Relaxed surfaces of Sc15C19 (P4/mnc)

Miller indices refer to the conventional cell with roughly a = 7.5 Å, c = 14.6 Å. A slab's termination, or an adsorbate's site, needn't be the most stable one. Unless it was free, the lattice is the bulk crystal's, which may come from another functional.

A (100) slab with C16Sc14 beyond the crystal's formula (C54Sc44), relaxed in r2SCAN:
98
Lattice="7.541 0 0 0 14.5833 0 0 0 27.6027" pbc="T T F"
Sc 5.787 0 7.562
C 3.715 0 8.121
Sc 3.566 2.108 8.176
Sc 3.566 12.475 8.176
C 1.455 2.358 8.804
C 1.455 12.226 8.804
Sc 1.456 0 8.988
C 1.295 3.647 9.166
C 1.295 10.936 9.166
C 6.731 0 9.456
Sc 6.84 2.263 9.697
C 1.004 4.835 9.662
C 1.004 9.748 9.662
Sc 6.84 12.32 9.697
Sc 0.94 7.292 9.939
C 4.468 2.594 10.178
C 4.468 11.989 10.178
Sc 4.474 0 10.416
Sc 3.065 5.192 10.586
C 3.054 7.292 10.563
Sc 3.065 9.391 10.586
C 4.929 3.736 10.713
C 4.929 10.847 10.713
C 2.246 0 11.047
Sc 2.119 2.178 11.124
Sc 2.119 12.406 11.124
C 5.227 4.847 11.363
C 5.227 9.736 11.363
Sc 5.257 7.292 11.487
Sc 7.499 0 11.835
C 7.514 2.377 11.806
C 7.514 12.207 11.806
Sc 7.527 4.863 11.914
C 7.535 7.292 11.864
Sc 7.527 9.72 11.914
C 5.241 0 12.565
Sc 5.375 2.197 12.564
Sc 5.375 12.386 12.564
C 2.279 4.924 12.757
Sc 2.213 7.292 12.814
C 2.279 9.659 12.757
C 2.617 3.658 13.065
C 2.617 10.925 13.065
Sc 3.06 0 13.342
C 3.06 2.418 13.312
C 3.06 12.165 13.312
C 4.562 7.292 13.547
Sc 4.494 5.137 13.665
Sc 4.494 9.446 13.665
Sc 0.723 2.154 13.938
Sc 0.723 12.429 13.938
C 0.792 0 14.056
C 6.83 4.873 14.291
Sc 6.83 7.292 14.261
C 6.83 9.71 14.291
C 6.388 3.634 14.538
C 6.388 10.949 14.538
Sc 5.984 0 14.789
C 6.05 2.368 14.845
C 6.05 12.216 14.845
Sc 1.604 5.094 15.039
C 1.471 7.292 15.038
Sc 1.604 9.489 15.039
C 3.764 0 15.739
Sc 3.757 2.429 15.688
Sc 3.757 12.154 15.688
C 3.744 4.915 15.796
Sc 3.729 7.292 15.768
C 3.744 9.668 15.796
Sc 1.486 0 16.116
C 1.457 2.444 16.24
C 1.457 12.139 16.24
Sc 5.889 5.114 16.479
Sc 5.889 9.469 16.479
C 6.017 7.292 16.555
C 1.158 3.556 16.89
C 1.158 11.027 16.89
C 6.825 0 17.04
Sc 6.835 2.099 17.017
Sc 6.835 12.484 17.017
Sc 0.703 7.292 17.187
C 0.698 4.698 17.425
C 0.698 9.886 17.425
Sc 4.711 0 17.664
C 4.775 2.457 17.941
Sc 3.07 5.029 17.906
Sc 3.07 9.555 17.906
C 4.775 12.127 17.941
C 2.96 7.292 18.147
C 5.065 3.644 18.437
C 5.065 10.939 18.437
Sc 5.227 7.292 18.615
C 5.226 4.934 18.799
C 5.226 9.649 18.799
Sc 7.337 5.183 19.427
Sc 7.337 9.4 19.427
C 7.486 7.292 19.482
Sc 2.016 7.292 20.041

A (100) slab with C8Sc8 beyond the crystal's formula (C65Sc53), relaxed in r2SCAN:
118
Lattice="7.541 0 0 0 14.5833 0 0 0 28.5909" pbc="T T F"
C 2.516 9.615 7.474
Sc 2.554 7.44 7.582
C 2.594 10.887 7.792
C 4.567 7.231 8.26
C 2.766 12.109 8.291
Sc 4.568 9.505 8.45
Sc 4.587 5.068 8.469
Sc 2.864 14.381 8.486
Sc 0.645 2.087 9.026
C 0.763 14.582 9.047
C 6.822 4.831 9.061
Sc 6.771 7.281 9.146
C 6.822 9.72 9.057
Sc 0.673 12.451 9.097
C 6.401 3.62 9.395
C 6.404 10.93 9.392
C 1.525 7.263 9.488
Sc 1.633 9.443 9.677
C 6.051 2.389 9.781
Sc 1.605 5.116 9.805
C 6.052 12.133 9.858
Sc 6.021 14.57 9.983
C 3.767 0.005 10.405
C 3.779 4.911 10.479
Sc 3.782 7.28 10.544
C 3.784 9.65 10.511
Sc 3.783 12.079 10.507
Sc 3.799 2.435 10.56
C 1.47 2.443 11.185
Sc 1.537 0.003 11.315
Sc 5.928 5.137 11.294
C 6.072 7.291 11.26
Sc 5.924 9.458 11.288
C 1.447 12.182 11.271
C 1.139 3.65 11.68
C 1.144 10.935 11.66
C 6.738 -0.001 12.034
C 0.741 4.893 11.983
C 0.742 9.707 11.991
Sc 0.699 7.292 12.115
Sc 6.802 2.149 12.18
Sc 6.792 12.429 12.193
Sc 3.024 9.431 12.647
Sc 3.032 5.151 12.676
C 4.479 2.434 12.796
C 2.994 7.288 12.759
C 4.463 12.154 12.828
Sc 4.468 14.578 12.802
C 4.918 3.65 13.145
C 4.901 10.938 13.159
C 2.276 0.004 13.501
Sc 2.149 2.157 13.55
C 5.251 4.871 13.572
Sc 5.31 7.292 13.607
C 5.252 9.719 13.585
Sc 2.146 12.435 13.557
Sc 0 0 14.295
C 0.002 2.351 14.283
Sc 0.003 4.865 14.297
C 0 7.292 14.295
Sc 7.538 9.718 14.294
C 7.539 12.232 14.308
Sc 5.395 2.148 15.034
C 2.289 4.864 15.006
Sc 2.231 7.291 14.984
C 2.29 9.712 15.019
Sc 5.392 12.427 15.04
C 5.265 14.58 15.09
C 2.64 3.646 15.432
C 2.623 10.933 15.445
Sc 3.073 0.006 15.788
C 3.078 2.429 15.763
C 4.547 7.295 15.832
C 3.062 12.149 15.795
Sc 4.517 5.152 15.943
Sc 4.509 9.432 15.915
Sc 0.749 2.155 16.398
Sc 0.739 12.435 16.411
Sc 6.842 7.291 16.476
C 0.803 0.001 16.557
C 6.8 4.877 16.6
C 6.8 9.69 16.608
C 6.397 3.648 16.93
C 6.402 10.933 16.911
C 6.094 2.401 17.32
Sc 1.617 5.126 17.303
C 1.469 7.292 17.331
Sc 1.613 9.446 17.297
Sc 6.004 14.58 17.276
C 6.071 12.14 17.406
Sc 3.759 7.304 18.047
Sc 3.742 12.149 18.031
Sc 3.758 2.504 18.084
C 3.757 4.933 18.08
C 3.762 9.672 18.111
C 3.774 14.578 18.186
Sc 1.52 0.013 18.608
C 1.489 2.45 18.733
Sc 5.936 9.468 18.786
C 1.49 12.194 18.81
Sc 5.909 5.14 18.914
C 6.016 7.32 19.103
C 1.137 3.653 19.199
C 1.14 10.964 19.196
Sc 0.77 7.302 19.445
C 6.778 0.002 19.544
Sc 6.868 2.132 19.494
C 0.719 4.864 19.534
C 0.72 9.752 19.53
Sc 6.896 12.497 19.565
Sc 4.677 0.203 20.105
Sc 2.973 5.078 20.141
Sc 2.954 9.515 20.122
C 4.775 2.474 20.3
C 2.974 7.352 20.331
C 4.947 3.696 20.799
Sc 4.987 7.143 21.009
C 5.025 4.968 21.117

A (100) slab with C2Sc8 beyond the crystal's formula (C59Sc53), relaxed in r2SCAN:
112
Lattice="7.541 0 0 0 14.5833 0 0 0 28.5909" pbc="T T F"
Sc 1.246 0 7.655
C 6.78 0 8.25
Sc 6.742 2.211 8.481
Sc 0.894 7.292 8.526
Sc 6.742 12.372 8.481
Sc 3.132 5.181 9.049
C 2.992 7.292 9.003
Sc 3.132 9.402 9.049
C 4.499 2.444 9.059
C 4.499 12.139 9.059
Sc 4.542 0 9.166
C 4.921 3.661 9.389
C 4.921 10.923 9.389
C 2.249 0 9.519
Sc 2.168 2.168 9.826
C 5.269 4.891 9.784
C 5.269 9.692 9.784
Sc 2.168 12.415 9.826
Sc 5.296 7.292 9.987
C 0.006 7.292 10.419
C 7.54 2.375 10.475
C 7.54 12.208 10.475
Sc 7.533 0 10.57
Sc 7.516 4.836 10.595
Sc 7.516 9.747 10.595
C 2.31 4.853 11.195
C 2.31 9.73 11.195
C 5.25 0 11.26
Sc 5.381 2.155 11.3
Sc 2.237 7.292 11.316
Sc 5.381 12.428 11.3
C 2.627 3.639 11.699
C 2.627 10.944 11.699
C 3.029 2.39 11.992
C 4.567 7.292 12.028
C 3.029 12.193 11.992
Sc 3.072 0 12.125
Sc 4.506 5.141 12.182
Sc 4.506 9.443 12.182
Sc 0.744 2.139 12.689
Sc 0.744 12.444 12.689
C 0.771 0 12.761
C 6.837 4.86 12.814
Sc 6.841 7.292 12.814
C 6.837 9.723 12.814
C 6.392 3.641 13.148
C 6.392 10.942 13.148
C 1.498 7.292 13.499
Sc 5.999 0 13.606
C 6.062 2.414 13.572
Sc 1.626 5.138 13.556
Sc 1.626 9.445 13.556
C 6.062 12.169 13.572
C 3.771 0 14.295
Sc 3.771 2.419 14.295
C 3.771 4.952 14.295
Sc 3.771 7.292 14.295
C 3.771 9.632 14.295
Sc 3.771 12.165 14.295
Sc 1.542 0 14.985
C 1.479 2.414 15.019
Sc 5.915 5.138 15.035
Sc 5.915 9.445 15.035
C 1.479 12.169 15.019
C 6.043 7.292 15.092
C 1.149 3.641 15.443
C 1.149 10.942 15.443
C 6.77 0 15.83
C 0.704 4.86 15.777
Sc 0.7 7.292 15.777
C 0.704 9.723 15.777
Sc 6.797 2.139 15.902
Sc 6.797 12.444 15.902
Sc 3.035 5.141 16.409
Sc 3.035 9.443 16.409
Sc 4.469 0 16.466
C 4.512 2.39 16.598
C 2.974 7.292 16.563
C 4.512 12.193 16.598
C 4.914 3.639 16.892
C 4.914 10.944 16.892
C 2.291 0 17.331
Sc 2.16 2.155 17.29
Sc 5.304 7.292 17.275
Sc 2.16 12.428 17.29
C 5.232 4.853 17.396
C 5.232 9.73 17.396
Sc 0.008 0 18.021
Sc 0.025 4.836 17.996
Sc 0.025 9.747 17.996
C 0.001 2.375 18.116
C 0.001 12.208 18.116
C 7.535 7.292 18.172
Sc 2.245 7.292 18.604
Sc 5.373 2.168 18.765
C 2.272 4.891 18.806
C 2.272 9.692 18.806
Sc 5.373 12.415 18.765
C 5.292 0 19.072
C 2.62 3.661 19.202
C 2.62 10.923 19.202
Sc 3 0 19.425
C 3.042 2.444 19.532
Sc 4.409 5.181 19.542
Sc 4.409 9.402 19.542
C 3.042 12.139 19.532
C 4.549 7.292 19.588
Sc 0.799 2.211 20.11
Sc 6.647 7.292 20.065
Sc 0.799 12.372 20.11
C 0.762 0 20.341
Sc 6.295 0 20.936

A (100) slab with C6Sc8 beyond the crystal's formula (C63Sc53), relaxed in r2SCAN:
116
Lattice="7.541 0 0 0 14.5833 0 0 0 28.5909" pbc="T T F"
Sc 1.267 0.11 7.622
C 6.821 0.021 8.226
C 0.83 9.656 8.231
C 1.287 10.86 8.379
Sc 6.75 2.232 8.479
Sc 0.872 7.422 8.49
Sc 6.822 12.336 8.489
Sc 3.13 5.219 9.019
C 2.999 7.301 9.013
C 4.549 12.216 8.996
Sc 4.571 0.009 9.136
C 4.514 2.446 9.05
Sc 3.053 9.48 9.108
C 4.913 3.668 9.38
C 4.902 10.991 9.365
C 2.266 0.048 9.471
Sc 2.178 2.199 9.811
C 5.262 4.899 9.77
Sc 2.185 12.461 9.754
C 5.222 9.808 9.893
Sc 5.26 7.322 9.976
C 7.514 7.275 10.421
C 0 2.381 10.476
Sc 0 9.761 10.533
C 7.535 12.256 10.521
Sc 7.538 0.015 10.56
Sc 7.5 4.875 10.587
C 5.249 0.003 11.247
C 2.294 4.845 11.179
Sc 5.387 2.157 11.291
Sc 2.214 7.303 11.297
C 2.285 9.658 11.302
Sc 5.387 12.409 11.277
C 2.632 3.643 11.685
C 2.598 10.916 11.657
C 3.036 2.402 11.989
C 4.565 7.296 12.028
C 3.029 12.15 11.962
Sc 3.084 0.007 12.124
Sc 4.502 5.15 12.172
Sc 4.506 9.45 12.196
Sc 0.746 2.146 12.684
Sc 0.751 12.45 12.673
C 0.785 0.007 12.756
C 6.827 4.849 12.798
Sc 6.835 7.301 12.803
C 6.838 9.717 12.832
C 6.387 3.631 13.145
C 6.406 10.939 13.157
Sc 1.622 5.14 13.548
C 1.491 7.282 13.507
C 6.062 2.408 13.571
Sc 1.619 9.432 13.564
C 6.062 12.162 13.574
Sc 6 14.58 13.604
C 3.771 0 14.295
Sc 3.771 2.433 14.301
C 3.772 4.942 14.276
Sc 3.771 7.292 14.295
C 3.769 9.642 14.315
Sc 3.77 12.15 14.29
Sc 1.541 0.003 14.987
C 1.479 2.421 15.017
Sc 5.922 5.151 15.027
Sc 5.919 9.443 15.043
C 1.479 12.175 15.02
C 6.05 7.302 15.084
C 1.135 3.645 15.433
C 1.154 10.952 15.446
C 0.703 4.866 15.758
Sc 0.706 7.282 15.788
C 0.714 9.735 15.793
C 6.756 14.576 15.835
Sc 6.79 2.134 15.918
Sc 6.795 12.437 15.907
Sc 3.035 5.133 16.395
Sc 3.039 9.433 16.419
Sc 4.457 14.577 16.467
C 4.512 2.433 16.629
C 2.976 7.287 16.563
C 4.505 12.181 16.602
C 4.943 3.668 16.934
C 4.909 10.94 16.906
Sc 2.154 2.175 17.314
C 5.256 4.925 17.289
Sc 5.327 7.28 17.294
Sc 2.154 12.427 17.299
C 2.292 14.58 17.344
C 5.247 9.738 17.412
Sc 0.041 9.708 18.004
Sc 0.003 14.568 18.031
C 0.006 2.328 18.07
Sc 0 4.822 18.058
C 0 12.202 18.115
C 0.027 7.308 18.17
Sc 2.281 7.262 18.615
C 2.319 4.775 18.698
Sc 5.356 2.123 18.837
C 2.279 9.685 18.821
Sc 5.363 12.384 18.779
C 5.275 14.535 19.12
C 2.639 3.592 19.226
C 2.628 10.915 19.211
Sc 4.488 5.103 19.483
C 3.027 12.137 19.54
Sc 2.97 14.575 19.455
C 2.992 2.367 19.595
C 4.542 7.283 19.578
Sc 4.411 9.364 19.572
Sc 0.719 2.247 20.102
Sc 6.669 7.161 20.101
Sc 0.791 12.351 20.112
C 6.254 3.723 20.212
C 6.711 4.927 20.36
C 0.72 14.562 20.365
Sc 6.274 14.473 20.969

A (100) slab with C12Sc8 beyond the crystal's formula (C69Sc53), relaxed in r2SCAN:
122
Lattice="7.541 0 0 0 14.5833 0 0 0 28.5909" pbc="T T F"
C 2.524 9.663 7.478
Sc 2.553 7.507 7.552
C 2.611 10.941 7.792
C 2.906 2.276 8.126
C 4.552 7.236 8.237
C 2.585 3.501 8.277
C 2.788 12.167 8.267
Sc 4.571 9.526 8.445
Sc 4.548 5.055 8.475
Sc 2.869 14.505 8.486
C 6.803 4.862 9.021
C 0.732 0.015 9.081
Sc 0.686 2.119 9.067
Sc 6.758 7.288 9.129
C 6.82 9.723 9.052
Sc 0.687 12.486 9.067
C 6.408 3.647 9.374
C 1.519 7.278 9.445
C 6.417 10.94 9.387
Sc 1.617 5.137 9.746
Sc 1.629 9.463 9.665
C 6.068 2.443 9.836
C 6.063 12.142 9.854
Sc 6.043 0.002 9.989
C 3.787 0.01 10.434
Sc 3.785 2.419 10.517
C 3.789 4.947 10.51
Sc 3.783 7.294 10.534
C 3.783 9.651 10.503
Sc 3.785 12.129 10.479
Sc 1.542 0.009 11.314
C 1.477 2.395 11.254
Sc 5.932 5.131 11.281
C 6.075 7.295 11.252
Sc 5.922 9.463 11.279
C 1.456 12.178 11.257
C 1.157 3.636 11.653
C 1.144 10.937 11.652
C 6.739 0.003 12.045
C 0.741 4.869 11.958
C 0.739 9.712 11.988
Sc 0.693 7.298 12.113
Sc 6.8 2.154 12.193
Sc 6.794 12.434 12.183
Sc 3.024 9.438 12.639
Sc 3.029 5.156 12.665
Sc 4.469 0 12.798
C 4.475 2.437 12.809
C 2.987 7.293 12.754
C 4.466 12.146 12.815
C 4.91 3.651 13.152
C 4.903 10.934 13.156
Sc 2.149 12.436 13.549
C 2.28 14.581 13.511
Sc 2.151 2.152 13.556
C 5.252 4.872 13.571
Sc 5.311 7.291 13.606
C 5.255 9.718 13.584
Sc 0 0 14.295
C 0.002 2.363 14.294
Sc 0.002 4.854 14.297
C 0 7.292 14.295
Sc 7.539 9.729 14.294
C 7.539 12.221 14.296
Sc 5.393 2.147 15.042
C 2.286 4.865 15.007
Sc 2.23 7.292 14.985
C 2.289 9.712 15.02
Sc 5.39 12.432 15.035
C 5.261 0.002 15.08
C 2.638 3.65 15.435
C 2.631 10.932 15.439
Sc 3.072 0 15.793
C 3.075 2.437 15.776
C 4.554 7.29 15.837
C 3.066 12.147 15.782
Sc 4.512 9.427 15.926
Sc 4.517 5.145 15.952
Sc 0.747 2.15 16.408
Sc 0.741 12.429 16.398
Sc 6.848 7.285 16.478
C 0.802 14.58 16.546
C 6.802 4.871 16.603
C 6.8 9.714 16.633
C 6.397 3.646 16.939
C 6.384 10.947 16.938
C 6.085 2.405 17.334
Sc 1.619 5.12 17.312
C 1.466 7.288 17.339
Sc 1.609 9.452 17.31
C 6.064 12.188 17.337
Sc 5.999 14.574 17.277
Sc 3.756 2.454 18.112
C 3.758 4.932 18.088
Sc 3.758 7.29 18.057
C 3.752 9.636 18.081
Sc 3.756 12.164 18.074
C 3.754 14.573 18.157
Sc 1.498 14.582 18.602
C 1.478 2.441 18.737
Sc 5.924 9.447 18.845
C 1.473 12.14 18.754
Sc 5.912 5.12 18.925
C 6.022 7.305 19.146
C 1.124 3.643 19.204
C 1.133 10.937 19.217
Sc 6.854 2.097 19.523
C 0.721 4.86 19.539
Sc 0.783 7.295 19.462
Sc 6.855 12.465 19.524
C 6.809 14.568 19.51
C 0.738 9.722 19.57
Sc 4.672 0.078 20.105
Sc 2.97 5.057 20.146
Sc 2.993 9.528 20.116
C 4.753 2.417 20.324
C 4.956 11.082 20.314
C 2.989 7.347 20.354
C 4.635 12.307 20.465
C 4.93 3.643 20.799
Sc 4.988 7.076 21.039
C 5.017 4.92 21.113

A (100) slab with Sc2 beyond the crystal's formula (C57Sc47), relaxed in r2SCAN:
104
Lattice="7.541 0 0 0 14.5833 0 0 0 28.5909" pbc="T T F"
Sc 2.518 7.292 7.663
C 4.535 7.292 8.263
Sc 4.604 5.101 8.469
Sc 4.604 9.482 8.469
C 6.793 4.901 9.06
C 6.793 9.682 9.06
Sc 6.753 7.292 9.161
C 6.451 3.644 9.36
C 6.451 10.939 9.36
C 1.494 7.292 9.544
C 5.951 2.513 9.816
Sc 1.512 5.1 9.763
Sc 1.512 9.483 9.763
C 5.951 12.07 9.816
Sc 5.802 0 9.956
C 3.716 4.891 10.441
C 3.716 9.692 10.441
C 3.805 0 10.643
Sc 3.738 7.292 10.556
Sc 3.8 2.428 10.654
Sc 3.8 12.155 10.654
C 1.56 2.406 11.314
Sc 5.914 5.111 11.267
C 6.038 7.292 11.27
Sc 5.914 9.472 11.267
C 1.56 12.177 11.314
Sc 1.652 0 11.37
C 1.186 3.616 11.688
C 1.186 10.967 11.688
C 6.827 0 11.892
C 0.72 4.846 11.98
C 0.72 9.737 11.98
Sc 6.842 2.143 12.103
Sc 0.684 7.292 12.116
Sc 6.842 12.44 12.103
Sc 3.007 5.147 12.658
C 2.978 7.292 12.75
Sc 3.007 9.436 12.658
Sc 4.48 0 12.825
C 4.507 2.425 12.828
C 4.507 12.159 12.828
C 4.917 3.661 13.142
C 4.917 10.922 13.142
C 2.26 0 13.538
Sc 2.133 2.155 13.604
C 5.242 4.882 13.57
Sc 5.305 7.292 13.595
C 5.242 9.701 13.57
Sc 2.133 12.428 13.604
Sc 0 0 14.295
C 0 2.336 14.295
Sc 0 4.854 14.295
C 0 7.292 14.295
Sc 0 9.729 14.295
C 0 12.248 14.295
Sc 5.408 2.155 14.987
C 2.299 4.882 15.021
Sc 2.236 7.292 14.996
C 2.299 9.701 15.021
Sc 5.408 12.428 14.987
C 5.281 0 15.053
C 2.624 3.661 15.449
C 2.624 10.922 15.449
Sc 3.061 0 15.766
C 3.034 2.425 15.763
C 4.563 7.292 15.841
C 3.034 12.159 15.763
Sc 4.534 5.147 15.933
Sc 4.534 9.436 15.933
Sc 0.699 2.143 16.488
Sc 6.857 7.292 16.475
Sc 0.699 12.44 16.488
C 6.821 4.846 16.61
C 6.821 9.737 16.61
C 0.714 0 16.698
C 6.355 3.616 16.903
C 6.355 10.967 16.903
Sc 5.889 0 17.221
C 5.981 2.406 17.277
Sc 1.628 5.111 17.324
C 1.503 7.292 17.321
Sc 1.628 9.472 17.324
C 5.981 12.177 17.277
C 3.736 0 17.948
Sc 3.741 2.428 17.937
Sc 3.741 12.155 17.937
Sc 3.803 7.292 18.035
C 3.825 4.891 18.15
C 3.825 9.692 18.15
Sc 1.739 0 18.635
C 1.59 2.513 18.775
Sc 6.029 5.1 18.828
Sc 6.029 9.483 18.828
C 1.59 12.07 18.775
C 6.047 7.292 19.047
C 1.09 3.644 19.23
C 1.09 10.939 19.23
Sc 0.788 7.292 19.43
C 0.748 4.901 19.531
C 0.748 9.682 19.531
Sc 2.937 5.101 20.122
Sc 2.937 9.482 20.122
C 3.006 7.292 20.328
Sc 5.023 7.292 20.928

A (100) slab with C3Sc beyond the crystal's formula (C136Sc106), relaxed in r2SCAN:
242
Lattice="14.5833 0 0 0 15.0821 0 0 0 28.5909" pbc="T T F"
C 2.375 6.276 7.478
Sc 0.217 6.308 7.557
Sc 14.582 13.833 7.589
C 3.653 6.374 7.79
C 9.571 6.679 8.132
C 0.006 0.718 8.212
C 14.529 8.311 8.232
C 4.98 14.234 8.162
C 9.603 14.238 8.164
C 10.793 6.343 8.287
C 4.879 6.564 8.262
C 10.814 13.838 8.331
C 3.766 13.854 8.325
Sc 2.232 8.33 8.439
Sc 12.326 0.75 8.491
Sc 2.271 0.757 8.502
Sc 7.219 6.646 8.485
Sc 12.341 8.307 8.478
Sc 7.296 14.219 8.475
C 12.187 3.011 9.002
C 2.418 10.603 9.006
C 12.164 10.562 9.023
C 7.291 12.061 9.05
Sc 0.008 2.982 9.13
C 2.407 2.992 9.053
Sc 5.203 4.459 9.06
C 7.309 4.507 9.077
Sc 9.414 4.463 9.075
Sc 14.574 10.508 9.12
Sc 5.164 12.011 9.063
Sc 9.421 12.009 9.061
C 3.642 2.63 9.38
C 10.963 2.645 9.36
C 3.629 10.205 9.369
C 10.944 10.179 9.377
C 0 12.831 9.42
C 14.579 5.275 9.452
Sc 2.177 5.387 9.668
Sc 12.432 5.376 9.744
C 4.85 2.282 9.827
C 9.767 2.311 9.848
C 9.743 9.84 9.846
Sc 2.164 12.917 9.766
Sc 12.417 12.915 9.758
C 4.82 9.863 9.869
Sc 7.3 2.28 9.99
Sc 7.289 9.833 9.981
C 7.298 0.037 10.446
C 7.293 7.568 10.43
C 2.336 0.013 10.52
Sc 4.878 0.011 10.52
Sc 9.71 0.005 10.514
C 12.249 0.014 10.512
Sc 0.004 7.547 10.534
C 2.361 7.551 10.496
Sc 4.84 7.556 10.477
Sc 9.708 7.556 10.517
C 12.243 7.553 10.51
Sc 0.001 0.014 10.557
C -0.001 2.298 11.247
C 0.005 9.846 11.246
Sc 2.164 2.162 11.289
Sc 12.415 2.162 11.277
C 4.886 5.224 11.251
Sc 7.3 5.316 11.313
C 9.678 5.253 11.262
Sc 2.177 9.688 11.27
Sc 12.42 9.696 11.281
C 4.901 12.795 11.269
C 9.686 12.789 11.267
Sc 7.294 12.867 11.29
C 3.644 4.913 11.648
C 10.923 4.935 11.649
C 3.662 12.474 11.667
C 10.926 12.468 11.665
C 7.296 2.975 12.042
C 2.417 4.507 11.98
C 12.155 4.51 11.953
C 7.292 10.512 12.038
C 2.429 12.053 11.975
C 12.161 12.051 11.97
Sc 0.002 4.465 12.106
Sc 0.003 11.992 12.134
Sc 5.142 3.028 12.183
Sc 9.449 3.033 12.191
Sc 5.143 10.572 12.184
Sc 9.44 10.572 12.189
Sc 2.147 6.794 12.638
Sc 12.447 6.796 12.664
Sc 2.14 14.335 12.678
Sc 12.444 14.337 12.673
C 4.855 0.704 12.814
Sc 7.294 0.701 12.796
C 9.732 0.705 12.812
C 0.003 6.758 12.753
C 4.852 8.24 12.811
Sc 7.29 8.242 12.795
C 9.727 8.247 12.81
C 0 14.29 12.755
C 3.639 1.139 13.154
C 10.947 1.142 13.152
C 3.639 8.677 13.153
C 10.943 8.679 13.154
Sc 5.144 5.92 13.548
C 7.287 6.053 13.512
C 7.293 13.591 13.513
C 2.418 1.479 13.578
C 12.17 1.482 13.568
Sc 14.582 1.546 13.603
Sc 9.44 5.923 13.557
C 2.422 9.027 13.577
C 12.162 9.021 13.576
Sc 0.001 9.078 13.605
Sc 5.15 13.464 13.554
Sc 9.436 13.463 13.554
Sc 2.438 3.775 14.291
C 4.931 3.771 14.293
Sc 7.291 3.771 14.293
C 9.654 3.772 14.295
Sc 12.141 3.777 14.291
C 14.581 3.774 14.29
C 0.002 11.308 14.301
Sc 2.443 11.305 14.3
C 4.93 11.31 14.296
Sc 7.292 11.311 14.297
C 9.652 11.311 14.298
Sc 12.145 11.307 14.3
Sc 5.148 1.619 15.037
Sc 9.433 1.618 15.037
Sc -0.001 6.004 14.986
C 2.421 6.061 15.015
C 12.162 6.055 15.013
Sc 5.143 9.159 15.034
Sc 9.44 9.162 15.043
Sc 0.002 13.536 14.988
C 2.414 13.6 15.023
C 12.165 13.604 15.013
C 7.291 1.491 15.078
C 7.296 9.029 15.078
C 3.641 6.403 15.437
C 10.944 6.405 15.438
C 3.636 13.94 15.439
C 10.944 13.943 15.436
C 0 0.792 15.836
C 4.856 6.835 15.781
Sc 7.293 6.84 15.796
C 9.732 6.842 15.78
C 14.581 8.324 15.838
C 4.851 14.377 15.779
Sc 7.289 14.381 15.795
C 9.729 14.378 15.777
Sc 2.14 0.745 15.918
Sc 12.443 0.747 15.913
Sc 2.136 8.286 15.927
Sc 12.436 8.288 15.953
Sc 5.143 4.51 16.402
Sc 9.44 4.51 16.407
Sc 5.134 12.049 16.4
Sc 9.442 12.054 16.408
Sc 14.58 3.09 16.457
Sc 14.581 10.617 16.485
C 7.288 12.107 16.549
C 2.423 3.031 16.621
C 12.154 3.029 16.616
C 7.291 4.57 16.552
C 2.428 10.572 16.638
C 12.166 10.575 16.611
C 3.657 2.614 16.926
C 10.922 2.608 16.924
C 3.661 10.147 16.942
C 10.939 10.169 16.943
Sc 7.289 2.215 17.301
C 4.898 2.293 17.324
C 9.682 2.288 17.322
C 14.578 5.236 17.345
Sc 2.163 5.387 17.309
Sc 12.406 5.394 17.321
C 4.906 9.829 17.329
Sc 7.284 9.766 17.278
C 9.697 9.858 17.34
C 0.001 12.784 17.344
Sc 2.168 12.92 17.314
Sc 12.419 12.921 17.302
Sc -0.001 15.069 18.034
C 2.341 7.529 18.081
Sc 4.875 7.526 18.074
Sc 9.744 7.526 18.114
C 12.223 7.531 18.094
Sc 14.58 7.535 18.057
C 7.285 15.045 18.145
C 2.335 15.068 18.079
Sc 4.873 15.077 18.077
Sc 9.705 15.072 18.071
C 12.247 15.07 18.071
C 7.29 7.515 18.161
Sc 7.294 5.249 18.61
Sc 7.283 12.803 18.601
C 4.84 5.242 18.744
C 9.763 5.219 18.722
C 4.816 12.771 18.743
Sc 2.166 2.167 18.833
Sc 12.419 2.165 18.825
Sc 2.151 9.706 18.847
C 9.733 12.8 18.764
Sc 12.407 9.695 18.923
C 0.004 9.807 19.139
C 0 2.251 19.171
C 3.639 4.903 19.214
C 10.954 4.877 19.221
C 3.62 12.437 19.23
C 10.941 12.452 19.211
C 7.293 3.021 19.541
Sc 5.163 3.073 19.53
Sc 9.419 3.071 19.528
Sc 0.009 4.574 19.471
Sc 5.17 10.619 19.516
C 7.274 10.575 19.514
Sc 9.38 10.623 19.531
C 12.176 12.09 19.537
Sc 14.575 12.101 19.461
C 2.42 4.52 19.568
C 12.166 4.479 19.585
C 2.396 12.071 19.589
Sc 7.287 0.863 20.116
Sc 2.242 6.775 20.113
Sc 7.364 8.436 20.106
Sc 2.258 14.332 20.1
Sc 12.312 14.326 20.089
Sc 12.351 6.752 20.152
C 3.77 1.244 20.26
C 10.817 1.228 20.266
C 9.705 8.518 20.329
C 3.79 8.739 20.304
C 4.98 0.844 20.427
C 9.603 0.848 20.429
C 0.054 6.772 20.359
C 14.577 14.364 20.379
C 5.012 8.403 20.459
C 10.93 8.708 20.801
Sc 0.001 1.249 21.002
Sc 14.367 8.774 21.034
C 12.208 8.806 21.113
